Relaxed structures from a DFT study of these cases:
- a 2-atom Ir cluster on hydroxylated monoclinic HfO2(-111), with 2.3 terminal OH and 2.3 bridging OH per nm²
- a single Ir adatom on hydroxylated monoclinic HfO2(-111), with 2.3 terminal OH and 2.3 bridging OH per nm²
- a 3-atom Ir cluster on hydroxylated monoclinic HfO2(-111), with 2.3 terminal OH and 2.3 bridging OH per nm²

They can include metastable forms and reference structures, such as a clean host or a free molecule. Learned potentials proposed many of the starting structures, and made any amorphous part.

A slab (H12Hf36Ir2O78), relaxed in r2SCAN+rVV10 with the first 45 atoms held:
128
Lattice="11.8704 0 0 -4.9449 11.0328 0 0 0 29.8" pbc="T T F"
H 5.752 0.768 2.002
H 0.146 4.445 2.002
H 6.412 8.123 2.002
O 6.536 0.736 2.554
O 0.931 4.414 2.554
O 7.197 8.091 2.554
H 7.313 2.318 2.788
H 1.708 5.995 2.788
H -3.897 9.673 2.788
O 7.826 3.063 3.194
O 2.221 6.74 3.194
O -3.384 10.418 3.194
O 10.59 0.437 3.717
O 4.985 4.115 3.717
O -0.62 7.792 3.717
O 4.18 0.523 3.891
O -1.425 4.201 3.891
O 4.84 7.878 3.891
O 1.743 1.993 4.308
Hf 9.5 2.306 4.263
O 8.008 5.67 4.308
Hf 3.895 5.984 4.263
O 2.403 9.348 4.308
Hf -1.71 9.662 4.263
Hf 6.26 0.164 4.484
O 8.253 0.694 4.527
Hf 3.756 2.563 4.467
Hf 0.655 3.842 4.484
O 2.648 4.372 4.527
Hf -1.849 6.241 4.467
Hf 6.92 7.519 4.484
O -2.957 8.05 4.527
Hf 4.416 9.918 4.467
Hf 0.508 0.409 4.787
Hf 6.773 4.087 4.787
Hf 1.168 7.764 4.787
O 5.818 2.115 5.187
O 0.212 5.793 5.187
O 6.478 9.47 5.187
O -0.556 2.245 5.378
O 5.71 5.923 5.378
O 0.105 9.6 5.378
O 8.502 3.201 5.728
O 2.897 6.879 5.728
O -2.708 10.556 5.728
O 3.703 2.78 6.445
O -1.888 6.466 6.427
O 4.348 10.109 6.423
O 6.606 0.175 6.782
O 1.022 3.852 6.816
O 7.27 7.498 6.786
O 0.206 0.307 6.934
O 0.852 7.649 6.946
O 6.462 3.959 6.954
Hf 5.482 1.978 7.288
Hf -0.102 5.668 7.295
Hf 6.142 9.331 7.296
Hf -0.277 2.285 7.534
O 4.213 0.411 7.609
O -1.387 4.093 7.561
Hf 5.987 5.953 7.59
O 4.892 7.759 7.595
Hf 0.398 9.637 7.555
O 9.616 1.688 7.689
Hf 8.514 3.505 7.739
O 4.011 5.357 7.71
O -1.577 9.027 7.731
Hf -2.705 10.844 7.748
Hf 2.917 7.211 7.769
Hf 8.366 0.09 7.972
Hf 2.756 3.807 8.024
Hf -2.87 7.46 7.97
O 1.766 1.797 8.345
O 8.04 5.475 8.316
O 2.404 9.173 8.325
O -3.991 9.302 8.499
O 7.222 1.942 8.572
O 1.646 5.673 8.57
O -1.123 6.577 8.85
O 5.207 10.365 8.814
O 4.541 2.945 8.881
O -0.262 2.618 9.562
O 5.984 6.136 9.621
O 0.424 9.994 9.588
O 8.804 3.547 9.879
O 3.302 7.367 9.924
O -2.464 10.885 9.908
O 2.386 3.673 10.116
O -3.239 7.323 10.065
O 3.105 10.992 10.054
Hf 1.478 1.708 10.472
Hf 7.712 5.342 10.486
Hf 2.084 9.054 10.604
Hf 7.612 1.9 10.717
O 0.804 7.496 10.712
Hf 4.505 3.18 10.833
Hf 2.042 5.736 10.796
Hf -1.162 6.905 10.784
O 6.105 8.787 10.763
Hf -3.71 9.263 10.78
Hf 5.2 10.69 10.813
O 0.245 0.134 10.996
O 5.645 1.355 10.959
Hf -1.263 3.532 11.018
O 0.055 5.122 10.968
Hf -0.673 10.818 11.012
O 6.559 3.695 11.087
O 4.074 5.122 11.305
Hf 5.004 7.084 11.251
O -1.627 8.913 11.328
O 9.652 1.686 11.369
O 3.236 1.658 11.565
O -2.349 5.335 11.555
O 0.378 2.661 12.121
O 6.775 6.315 12.118
O 0.742 9.914 12.208
H 0.932 3.276 12.613
H 7.237 7.071 12.562
H 1.307 10.579 12.647
O 7.69 0.6 12.69
O 7.947 8.691 12.711
Ir 3.671 9.79 12.753
O 1.826 5.727 12.949
Ir 2.989 7.353 12.951
O 4.721 8.177 13.11
H -3.115 8.677 13.229
H 7.745 1.029 13.55
H 1.099 5.656 13.574

A slab (H12Hf36Ir2O78), relaxed in PBEsol with the first 45 atoms held:
128
Lattice="11.8704 0 0 -4.9449 11.0328 0 0 0 29.8" pbc="T T F"
H 5.752 0.768 2.002
H 0.146 4.445 2.002
H 6.412 8.123 2.002
O 6.536 0.736 2.554
O 0.931 4.414 2.554
O 7.197 8.091 2.554
H 7.313 2.318 2.788
H 1.708 5.995 2.788
H -3.897 9.673 2.788
O 7.826 3.063 3.194
O 2.221 6.74 3.194
O -3.384 10.418 3.194
O 10.59 0.437 3.717
O 4.985 4.115 3.717
O -0.62 7.792 3.717
O 4.18 0.523 3.891
O -1.425 4.201 3.891
O 4.84 7.878 3.891
O 1.743 1.993 4.308
Hf 9.5 2.306 4.263
O 8.008 5.67 4.308
Hf 3.895 5.984 4.263
O 2.403 9.348 4.308
Hf -1.71 9.662 4.263
Hf 6.26 0.164 4.484
O 8.253 0.694 4.527
Hf 3.756 2.563 4.467
Hf 0.655 3.842 4.484
O 2.648 4.372 4.527
Hf -1.849 6.241 4.467
Hf 6.92 7.519 4.484
O -2.957 8.05 4.527
Hf 4.416 9.918 4.467
Hf 0.508 0.409 4.787
Hf 6.773 4.087 4.787
Hf 1.168 7.764 4.787
O 5.818 2.115 5.187
O 0.212 5.793 5.187
O 6.478 9.47 5.187
O -0.556 2.245 5.378
O 5.71 5.923 5.378
O 0.105 9.6 5.378
O 8.502 3.201 5.728
O 2.897 6.879 5.728
O -2.708 10.556 5.728
O 3.704 2.785 6.444
O -1.884 6.47 6.426
O 4.352 10.116 6.423
O 6.608 0.178 6.783
O 1.024 3.854 6.816
O 7.271 7.503 6.787
O 0.21 0.308 6.932
O 0.857 7.65 6.944
O 6.466 3.96 6.952
Hf 5.481 1.975 7.281
Hf -0.101 5.664 7.289
Hf 6.14 9.328 7.291
Hf -0.272 2.29 7.533
O -1.389 4.093 7.549
O 4.211 0.41 7.598
Hf 5.991 5.958 7.588
O 4.888 7.759 7.583
Hf 0.404 9.642 7.554
O 9.621 1.692 7.699
Hf 8.512 3.507 7.739
O 4.014 5.36 7.715
O -1.573 9.031 7.737
Hf -2.707 10.844 7.748
Hf 2.912 7.21 7.769
Hf 8.37 0.095 7.977
Hf 2.758 3.813 8.03
Hf -2.866 7.465 7.972
O 1.764 1.798 8.346
O 8.04 5.478 8.314
O 2.402 9.175 8.329
O -3.991 9.303 8.5
O 7.223 1.943 8.572
O 1.646 5.672 8.57
O -1.119 6.572 8.846
O 5.203 10.355 8.815
O 4.54 2.94 8.876
O -0.254 2.64 9.557
O 5.987 6.156 9.614
O 0.427 10.008 9.585
O 8.806 3.55 9.877
O 3.302 7.368 9.922
O -2.462 10.886 9.909
O 2.392 3.678 10.12
O -3.228 7.332 10.057
O 3.109 10.998 10.056
Hf 1.482 1.71 10.47
Hf 7.709 5.351 10.485
Hf 2.086 9.054 10.604
Hf 7.622 1.911 10.706
O 0.803 7.501 10.709
Hf 4.507 3.181 10.826
Hf 2.053 5.747 10.797
Hf -1.161 6.906 10.778
O 6.116 8.801 10.775
Hf -3.702 9.271 10.77
Hf 5.201 10.69 10.813
O 0.249 0.14 11.002
O 5.656 1.366 10.984
Hf -1.259 3.538 11.015
O 0.063 5.133 10.998
Hf -0.663 10.823 11.017
O 6.559 3.704 11.074
O 4.083 5.127 11.299
Hf 5.013 7.088 11.252
O -1.624 8.92 11.338
O 9.654 1.692 11.367
O -2.345 5.34 11.54
O 3.243 1.661 11.556
O 0.378 2.664 12.116
O 6.791 6.341 12.103
O 0.755 9.925 12.206
H 7.273 7.144 12.512
H 0.935 3.326 12.565
H 1.353 10.604 12.619
O 7.717 0.582 12.696
O 7.959 8.613 12.688
Ir 3.674 9.788 12.744
Ir 2.998 7.352 12.938
O 1.849 5.743 12.952
O 4.72 8.188 13.113
H -3.071 8.576 13.173
H 7.772 1.006 13.571
H 1.125 5.679 13.597

A slab (H12Hf36Ir2O78), relaxed in rev-vdW-DF2 with the first 45 atoms held:
128
Lattice="11.8704 0 0 -4.9449 11.0328 0 0 0 29.8" pbc="T T F"
H 5.752 0.768 2.002
H 0.146 4.445 2.002
H 6.412 8.123 2.002
O 6.536 0.736 2.554
O 0.931 4.414 2.554
O 7.197 8.091 2.554
H 7.313 2.318 2.788
H 1.708 5.995 2.788
H -3.897 9.673 2.788
O 7.826 3.063 3.194
O 2.221 6.74 3.194
O -3.384 10.418 3.194
O 10.59 0.437 3.717
O 4.985 4.115 3.717
O -0.62 7.792 3.717
O 4.18 0.523 3.891
O -1.425 4.201 3.891
O 4.84 7.878 3.891
O 1.743 1.993 4.308
Hf 9.5 2.306 4.263
O 8.008 5.67 4.308
Hf 3.895 5.984 4.263
O 2.403 9.348 4.308
Hf -1.71 9.662 4.263
Hf 6.26 0.164 4.484
O 8.253 0.694 4.527
Hf 3.756 2.563 4.467
Hf 0.655 3.842 4.484
O 2.648 4.372 4.527
Hf -1.849 6.241 4.467
Hf 6.92 7.519 4.484
O -2.957 8.05 4.527
Hf 4.416 9.918 4.467
Hf 0.508 0.409 4.787
Hf 6.773 4.087 4.787
Hf 1.168 7.764 4.787
O 5.818 2.115 5.187
O 0.212 5.793 5.187
O 6.478 9.47 5.187
O -0.556 2.245 5.378
O 5.71 5.923 5.378
O 0.105 9.6 5.378
O 8.502 3.201 5.728
O 2.897 6.879 5.728
O -2.708 10.556 5.728
O -1.891 6.466 6.442
O 4.345 10.109 6.438
O 3.699 2.779 6.46
O 6.612 0.176 6.798
O 1.027 3.854 6.833
O 7.273 7.498 6.802
O 0.206 0.303 6.949
O 6.462 3.955 6.972
O 0.854 7.645 6.963
Hf 5.482 1.976 7.304
Hf -0.103 5.667 7.312
Hf 6.143 9.33 7.311
O 4.211 0.407 7.63
Hf -0.274 2.285 7.558
O -1.39 4.09 7.577
Hf 5.99 5.951 7.619
O 4.888 7.757 7.619
Hf 0.403 9.637 7.582
O 9.617 1.682 7.708
O 4.01 5.352 7.726
Hf 8.509 3.498 7.757
Hf 2.911 7.204 7.79
O -1.575 9.021 7.75
Hf -2.71 10.836 7.767
Hf 8.367 0.081 8.007
Hf -2.871 7.455 8.004
Hf 2.756 3.8 8.058
O 8.04 5.471 8.348
O 1.764 1.792 8.377
O 2.404 9.168 8.359
O -3.996 9.295 8.536
O 7.219 1.932 8.612
O 1.642 5.669 8.611
O 4.545 2.936 8.919
O -1.119 6.569 8.888
O 5.213 10.358 8.851
O -0.268 2.614 9.601
O 0.422 9.987 9.631
O 5.976 6.126 9.662
O 8.809 3.541 9.914
O -2.462 10.877 9.945
O 3.303 7.365 9.975
O -3.242 7.315 10.111
O 3.106 10.979 10.105
O 2.387 3.665 10.163
Hf 1.478 1.699 10.518
Hf 7.709 5.333 10.534
Hf 2.089 9.048 10.665
Hf 7.617 1.895 10.768
Hf -1.166 6.894 10.835
O 0.802 7.492 10.775
O 6.106 8.777 10.82
Hf -3.708 9.256 10.84
Hf 4.503 3.166 10.883
Hf 2.043 5.73 10.854
Hf 5.197 10.676 10.866
O 5.648 1.341 11.014
O 0.056 5.114 11.025
O 0.245 0.127 11.058
Hf -1.263 3.523 11.079
O 6.56 3.687 11.149
Hf -0.674 10.806 11.074
Hf 5.002 7.072 11.316
O 9.652 1.676 11.43
O 4.075 5.11 11.368
O -1.631 8.901 11.398
O 3.232 1.646 11.633
O -2.353 5.323 11.623
O 0.38 2.648 12.188
O 6.782 6.306 12.18
O 0.735 9.901 12.287
H 7.251 7.074 12.627
H 0.943 3.264 12.688
H 1.304 10.569 12.739
O 7.699 0.6 12.774
O 7.946 8.674 12.782
Ir 3.674 9.784 12.83
O 1.82 5.71 13.024
Ir 2.99 7.331 13.035
O 4.728 8.169 13.19
H -3.11 8.665 13.309
H 7.787 1.046 13.635
H 1.086 5.643 13.657

A slab (H12Hf36Ir3O78, net moment 1 μB), relaxed in r2SCAN+rVV10 with the first 45 atoms held:
129
Lattice="11.8704 0 0 -4.9449 11.0328 0 0 0 29.8" pbc="T T F"
H 5.752 0.768 2.002
H 0.146 4.445 2.002
H 6.412 8.123 2.002
O 6.536 0.736 2.554
O 0.931 4.414 2.554
O 7.197 8.091 2.554
H 7.313 2.318 2.788
H 1.708 5.995 2.788
H -3.897 9.673 2.788
O 7.826 3.063 3.194
O 2.221 6.74 3.194
O -3.384 10.418 3.194
O 10.59 0.437 3.717
O 4.985 4.115 3.717
O -0.62 7.792 3.717
O 4.18 0.523 3.891
O -1.425 4.201 3.891
O 4.84 7.878 3.891
O 1.743 1.993 4.308
Hf 9.5 2.306 4.263
O 8.008 5.67 4.308
Hf 3.895 5.984 4.263
O 2.403 9.348 4.308
Hf -1.71 9.662 4.263
Hf 6.26 0.164 4.484
O 8.253 0.694 4.527
Hf 3.756 2.563 4.467
Hf 0.655 3.842 4.484
O 2.648 4.372 4.527
Hf -1.849 6.241 4.467
Hf 6.92 7.519 4.484
O -2.957 8.05 4.527
Hf 4.416 9.918 4.467
Hf 0.508 0.409 4.787
Hf 6.773 4.087 4.787
Hf 1.168 7.764 4.787
O 5.818 2.115 5.187
O 0.212 5.793 5.187
O 6.478 9.47 5.187
O -0.556 2.245 5.378
O 5.71 5.923 5.378
O 0.105 9.6 5.378
O 8.502 3.201 5.728
O 2.897 6.879 5.728
O -2.708 10.556 5.728
O 3.699 2.774 6.438
O -1.892 6.458 6.437
O 4.348 10.114 6.428
O 6.607 0.154 6.78
O 1.012 3.845 6.798
O 7.279 7.501 6.796
O 0.205 0.297 6.943
O 0.855 7.653 6.939
O 6.472 3.965 6.952
Hf 5.489 1.981 7.289
Hf -0.1 5.667 7.305
Hf 6.136 9.329 7.299
Hf -0.27 2.286 7.539
Hf 0.379 9.638 7.537
O 4.22 0.41 7.625
O -1.386 4.095 7.594
Hf 5.992 5.953 7.578
O 4.888 7.753 7.597
O 9.631 1.673 7.689
Hf 8.518 3.479 7.749
O 4.02 5.366 7.688
O -1.597 9.035 7.677
Hf -2.701 10.854 7.745
Hf 2.912 7.183 7.763
Hf 8.368 0.095 7.991
Hf 2.749 3.819 8.012
Hf -2.853 7.458 7.981
O 1.768 1.806 8.341
O 8.064 5.465 8.338
O 2.383 9.175 8.34
O 7.234 1.926 8.531
O 1.644 5.664 8.534
O -3.979 9.304 8.525
O 4.538 2.986 8.841
O 5.168 10.297 8.82
O -1.076 6.667 8.864
O -0.278 2.615 9.559
O 6.008 6.145 9.606
O 0.33 9.85 9.607
O 8.803 3.519 9.92
O 3.252 7.339 9.924
O -2.404 10.87 9.901
O 2.395 3.666 10.101
O -3.217 7.334 10.101
O 3.113 10.967 10.124
Hf 1.465 1.725 10.471
Hf 7.732 5.329 10.471
Hf 2.056 9.056 10.492
O 0.206 0.136 10.718
O 6.198 8.703 10.748
Hf -3.679 9.312 10.716
O 5.589 1.33 10.751
Hf 7.558 1.915 10.81
Hf 4.475 3.159 10.796
O 0.031 5.119 10.807
Hf -1.131 6.9 10.821
Hf 5.177 10.581 10.838
Hf -1.226 3.545 11.031
Hf 2.047 5.682 10.95
O 0.864 7.48 10.993
O 6.521 3.713 11.068
Hf -0.66 10.811 11.07
Hf 4.953 7.051 11.182
O 4.109 5.108 11.262
O 9.676 1.644 11.446
O -1.691 8.914 11.464
O 3.24 1.627 11.575
O -2.34 5.343 11.567
O 0.402 2.692 12.086
O 6.726 6.301 12.143
O 0.989 10.048 12.15
H 0.941 3.392 12.539
O 3.386 7.195 12.549
H 1.52 10.783 12.544
O 7.442 1.279 12.757
O 1.721 4.927 12.786
Ir 3.819 9.044 12.784
H 6.655 5.736 12.918
O -4.022 9.693 12.866
Ir 9.164 0.635 13.344
H 2.393 5.149 13.436
Ir 5.913 10.051 13.413
H -3.463 9.238 13.508
H 8.596 0.03 14.672

A slab (H12Hf36Ir3O78, net moment 3 μB), relaxed in r2SCAN+rVV10 with the first 45 atoms held:
129
Lattice="11.8704 0 0 -4.9449 11.0328 0 0 0 29.8" pbc="T T F"
H 5.752 0.768 2.002
H 0.146 4.445 2.002
H 6.412 8.123 2.002
O 6.536 0.736 2.554
O 0.931 4.414 2.554
O 7.197 8.091 2.554
H 7.313 2.318 2.788
H 1.708 5.995 2.788
H -3.897 9.673 2.788
O 7.826 3.063 3.194
O 2.221 6.74 3.194
O -3.384 10.418 3.194
O 10.59 0.437 3.717
O 4.985 4.115 3.717
O -0.62 7.792 3.717
O 4.18 0.523 3.891
O -1.425 4.201 3.891
O 4.84 7.878 3.891
O 1.743 1.993 4.308
Hf 9.5 2.306 4.263
O 8.008 5.67 4.308
Hf 3.895 5.984 4.263
O 2.403 9.348 4.308
Hf -1.71 9.662 4.263
Hf 6.26 0.164 4.484
O 8.253 0.694 4.527
Hf 3.756 2.563 4.467
Hf 0.655 3.842 4.484
O 2.648 4.372 4.527
Hf -1.849 6.241 4.467
Hf 6.92 7.519 4.484
O -2.957 8.05 4.527
Hf 4.416 9.918 4.467
Hf 0.508 0.409 4.787
Hf 6.773 4.087 4.787
Hf 1.168 7.764 4.787
O 5.818 2.115 5.187
O 0.212 5.793 5.187
O 6.478 9.47 5.187
O -0.556 2.245 5.378
O 5.71 5.923 5.378
O 0.105 9.6 5.378
O 8.502 3.201 5.728
O 2.897 6.879 5.728
O -2.708 10.556 5.728
O 3.7 2.796 6.43
O -1.896 6.443 6.441
O 4.379 10.161 6.417
O 6.61 0.159 6.78
O 1.012 3.853 6.804
O 7.289 7.514 6.789
O 6.477 3.99 6.938
O 0.195 0.3 6.957
O 0.858 7.633 6.951
Hf 5.473 1.996 7.31
Hf -0.11 5.65 7.294
Hf 6.161 9.34 7.285
Hf 5.995 5.968 7.53
O 4.873 7.767 7.512
O 4.22 0.411 7.566
Hf -0.258 2.299 7.598
O -1.385 4.087 7.621
Hf 0.388 9.642 7.553
O 4.022 5.372 7.719
Hf 2.914 7.19 7.73
O -1.581 9.033 7.695
Hf -2.693 10.866 7.749
O 9.647 1.677 7.764
Hf 8.514 3.495 7.761
Hf 8.34 0.113 7.959
Hf 2.792 3.766 8.02
Hf -2.841 7.477 7.994
O 1.773 1.821 8.301
O 8.035 5.481 8.345
O 2.421 9.163 8.294
O 7.225 1.966 8.507
O -3.953 9.307 8.517
O 1.633 5.61 8.577
O 5.088 10.19 8.83
O 4.551 2.995 8.851
O -1.056 6.628 8.88
O 6.038 6.388 9.546
O 0.399 9.901 9.58
O -0.183 2.687 9.665
O 8.765 3.571 9.948
O 3.206 7.271 9.858
O -2.289 10.997 9.911
O 3.017 11.018 10.049
O -3.191 7.371 10.092
O 2.481 3.622 10.175
O 0.157 0.103 10.394
Hf 1.449 1.651 10.475
Hf 7.761 5.429 10.471
Hf 2.132 9.064 10.467
Hf 2 5.65 10.704
O 5.459 1.442 10.835
Hf 7.54 1.927 10.773
Hf -1.098 6.896 10.834
Hf -3.592 9.36 10.769
Hf 5.126 10.611 10.752
Hf 4.567 3.378 10.922
O 6.524 3.852 10.984
O 0.055 5.076 10.981
Hf 4.992 7.248 11.002
O 0.939 7.443 11.003
O 6.324 8.822 11.003
Hf -1.333 3.522 11.141
O 9.612 1.542 11.233
Hf -0.595 10.746 11.155
O 4.03 5.421 11.342
O -1.499 8.877 11.3
O 3.914 9.047 11.535
O -2.367 5.398 11.553
O 6.582 6.347 12.137
O 1.15 10.039 12.107
H 1.649 10.787 12.525
O 7.348 1.366 12.703
H 6.328 5.622 12.72
Ir 3.092 1.62 12.817
O 4.171 3.148 12.914
O 1.984 5.085 12.886
O -3.592 8.76 12.859
Ir 0.614 1.989 13.007
O -0.846 3.147 13.06
H 2.781 4.557 13.112
H 7.466 8.324 13.146
H 8.145 1.365 13.24
H 1.216 4.553 13.159
Ir -3.38 10.805 13.163

A slab (H12Hf36Ir3O78, net moment 3 μB), relaxed in r2SCAN+rVV10 with the first 45 atoms held:
129
Lattice="11.8704 0 0 -4.9449 11.0328 0 0 0 29.8" pbc="T T F"
H 5.752 0.768 2.002
H 0.146 4.445 2.002
H 6.412 8.123 2.002
O 6.536 0.736 2.554
O 0.931 4.414 2.554
O 7.197 8.091 2.554
H 7.313 2.318 2.788
H 1.708 5.995 2.788
H -3.897 9.673 2.788
O 7.826 3.063 3.194
O 2.221 6.74 3.194
O -3.384 10.418 3.194
O 10.59 0.437 3.717
O 4.985 4.115 3.717
O -0.62 7.792 3.717
O 4.18 0.523 3.891
O -1.425 4.201 3.891
O 4.84 7.878 3.891
O 1.743 1.993 4.308
Hf 9.5 2.306 4.263
O 8.008 5.67 4.308
Hf 3.895 5.984 4.263
O 2.403 9.348 4.308
Hf -1.71 9.662 4.263
Hf 6.26 0.164 4.484
O 8.253 0.694 4.527
Hf 3.756 2.563 4.467
Hf 0.655 3.842 4.484
O 2.648 4.372 4.527
Hf -1.849 6.241 4.467
Hf 6.92 7.519 4.484
O -2.957 8.05 4.527
Hf 4.416 9.918 4.467
Hf 0.508 0.409 4.787
Hf 6.773 4.087 4.787
Hf 1.168 7.764 4.787
O 5.818 2.115 5.187
O 0.212 5.793 5.187
O 6.478 9.47 5.187
O -0.556 2.245 5.378
O 5.71 5.923 5.378
O 0.105 9.6 5.378
O 8.502 3.201 5.728
O 2.897 6.879 5.728
O -2.708 10.556 5.728
O 3.691 2.754 6.429
O -1.891 6.46 6.427
O 4.351 10.102 6.43
O 6.602 0.147 6.795
O 1.009 3.836 6.798
O 7.274 7.508 6.786
O 0.204 0.298 6.934
O 6.462 3.963 6.946
O 0.86 7.663 6.937
Hf 5.491 1.968 7.285
Hf -0.108 5.669 7.295
Hf 6.139 9.336 7.306
Hf -0.274 2.277 7.546
O 4.218 0.403 7.645
O -1.373 4.091 7.61
Hf 6.005 5.951 7.564
O 4.89 7.758 7.609
Hf 0.388 9.639 7.581
O 9.624 1.677 7.652
Hf 8.518 3.485 7.737
O 4.026 5.355 7.704
Hf 2.925 7.188 7.749
O -1.587 9.045 7.705
Hf -2.709 10.848 7.754
Hf 8.381 0.108 7.982
Hf 2.751 3.8 7.976
Hf -2.859 7.476 7.969
O 8.085 5.463 8.291
O 2.409 9.149 8.34
O 1.744 1.79 8.354
O 7.227 1.945 8.518
O 1.653 5.677 8.512
O -3.989 9.308 8.52
O 4.498 2.93 8.828
O -1.069 6.682 8.832
O 5.215 10.349 8.848
O -0.338 2.497 9.593
O 6.047 6.186 9.566
O 0.402 9.921 9.674
O 8.837 3.495 9.903
O 3.267 7.317 10.016
O -2.459 10.889 9.954
O 3.131 11.008 10.041
O 2.371 3.665 10.051
O -3.217 7.319 10.056
Hf 7.766 5.328 10.429
Hf 1.43 1.701 10.497
Hf 2.087 9.051 10.493
O 0.013 5.082 10.701
Hf 7.532 1.966 10.76
Hf 4.458 3.196 10.769
O 6.451 3.784 10.761
Hf 1.996 5.638 10.796
Hf -1.13 6.903 10.784
Hf -3.679 9.245 10.808
O 5.594 1.37 10.883
O 6.107 8.75 10.852
Hf 5.182 10.605 10.876
O 0.226 0.095 11.031
Hf -1.24 3.535 11.049
O 0.872 7.472 10.957
Hf -0.729 10.864 11.118
Hf 5.052 6.975 11.2
O 4.041 5.141 11.31
O -1.586 8.892 11.311
O 9.678 1.641 11.561
O 3.203 1.703 11.558
O -2.313 5.336 11.553
O 0.424 2.756 12.102
O 6.838 6.241 12.076
H 0.956 3.486 12.508
H 7.289 6.976 12.555
O 1.697 5.103 12.719
O -3.876 8.657 12.726
O 7.517 2.418 12.842
Ir 3.595 9.093 12.803
Ir 8.482 0.532 12.873
O 4.4 7.431 13.057
Ir 1.485 10.14 13.063
O -0.545 10.659 13.206
H 2.451 5.194 13.309
H -3.078 8.683 13.261
H 7.835 3.159 13.366
H 4.233 0.401 13.756

A slab (H12Hf36Ir3O78, net moment 3 μB), relaxed in PBEsol with the first 45 atoms held:
129
Lattice="11.8704 0 0 -4.9449 11.0328 0 0 0 29.8" pbc="T T F"
H 5.752 0.768 2.002
H 0.146 4.445 2.002
H 6.412 8.123 2.002
O 6.536 0.736 2.554
O 0.931 4.414 2.554
O 7.197 8.091 2.554
H 7.313 2.318 2.788
H 1.708 5.995 2.788
H -3.897 9.673 2.788
O 7.826 3.063 3.194
O 2.221 6.74 3.194
O -3.384 10.418 3.194
O 10.59 0.437 3.717
O 4.985 4.115 3.717
O -0.62 7.792 3.717
O 4.18 0.523 3.891
O -1.425 4.201 3.891
O 4.84 7.878 3.891
O 1.743 1.993 4.308
Hf 9.5 2.306 4.263
O 8.008 5.67 4.308
Hf 3.895 5.984 4.263
O 2.403 9.348 4.308
Hf -1.71 9.662 4.263
Hf 6.26 0.164 4.484
O 8.253 0.694 4.527
Hf 3.756 2.563 4.467
Hf 0.655 3.842 4.484
O 2.648 4.372 4.527
Hf -1.849 6.241 4.467
Hf 6.92 7.519 4.484
O -2.957 8.05 4.527
Hf 4.416 9.918 4.467
Hf 0.508 0.409 4.787
Hf 6.773 4.087 4.787
Hf 1.168 7.764 4.787
O 5.818 2.115 5.187
O 0.212 5.793 5.187
O 6.478 9.47 5.187
O -0.556 2.245 5.378
O 5.71 5.923 5.378
O 0.105 9.6 5.378
O 8.502 3.201 5.728
O 2.897 6.879 5.728
O -2.708 10.556 5.728
O 3.703 2.802 6.429
O -1.896 6.449 6.44
O 4.38 10.162 6.416
O 6.609 0.163 6.781
O 1.011 3.853 6.804
O 7.29 7.517 6.789
O 6.481 3.99 6.935
O 0.859 7.636 6.947
O 0.197 0.301 6.953
Hf 5.471 1.992 7.302
Hf -0.109 5.647 7.288
Hf 6.16 9.335 7.278
Hf 5.998 5.972 7.527
O 4.869 7.768 7.503
O 4.216 0.411 7.555
Hf -0.253 2.301 7.597
O -1.387 4.086 7.612
Hf 0.39 9.646 7.552
O 4.028 5.376 7.729
Hf 2.907 7.189 7.733
O -1.58 9.037 7.704
Hf -2.699 10.868 7.748
O 9.647 1.679 7.767
Hf 8.511 3.493 7.759
Hf 8.341 0.116 7.96
Hf 2.791 3.773 8.023
Hf -2.839 7.481 7.998
O 1.771 1.823 8.301
O 8.035 5.479 8.347
O 2.414 9.164 8.297
O 7.223 1.965 8.512
O -3.955 9.308 8.518
O 1.633 5.612 8.57
O 4.551 2.99 8.846
O 5.09 10.188 8.825
O -1.058 6.625 8.873
O 6.055 6.416 9.535
O 0.395 9.92 9.577
O -0.187 2.687 9.662
O 8.766 3.569 9.95
O 3.201 7.274 9.862
O -2.291 10.999 9.908
O 3.021 11.022 10.041
O -3.186 7.374 10.094
O 2.483 3.629 10.163
O 0.151 0.106 10.393
Hf 1.447 1.652 10.482
Hf 7.764 5.429 10.469
Hf 2.125 9.069 10.469
Hf 2.008 5.653 10.713
Hf 5.122 10.612 10.746
Hf 7.543 1.929 10.764
Hf -1.095 6.89 10.826
Hf -3.583 9.373 10.76
O 5.458 1.451 10.854
Hf 4.563 3.372 10.906
O 6.527 3.85 10.989
O 0.058 5.077 10.981
Hf 5 7.255 10.992
O 0.935 7.445 11
O 6.332 8.835 11.029
Hf -1.329 3.521 11.141
O 9.601 1.544 11.248
Hf -0.594 10.739 11.163
O 4.054 5.423 11.314
O -1.498 8.874 11.302
O -2.362 5.395 11.546
O 3.918 9.054 11.522
O 6.581 6.343 12.125
O 1.156 10.06 12.095
H 1.67 10.859 12.48
O 7.332 1.273 12.678
H 6.295 5.594 12.681
Ir 3.106 1.658 12.803
O 4.132 3.22 12.922
O 2.038 5.039 12.852
O -3.586 8.842 12.876
Ir 0.616 2.053 12.989
H 2.886 4.531 13.029
O -0.875 3.14 13.077
H 1.32 4.388 13.079
Ir -3.37 10.866 13.119
H 8.147 1.242 13.207
H 7.446 8.433 13.164
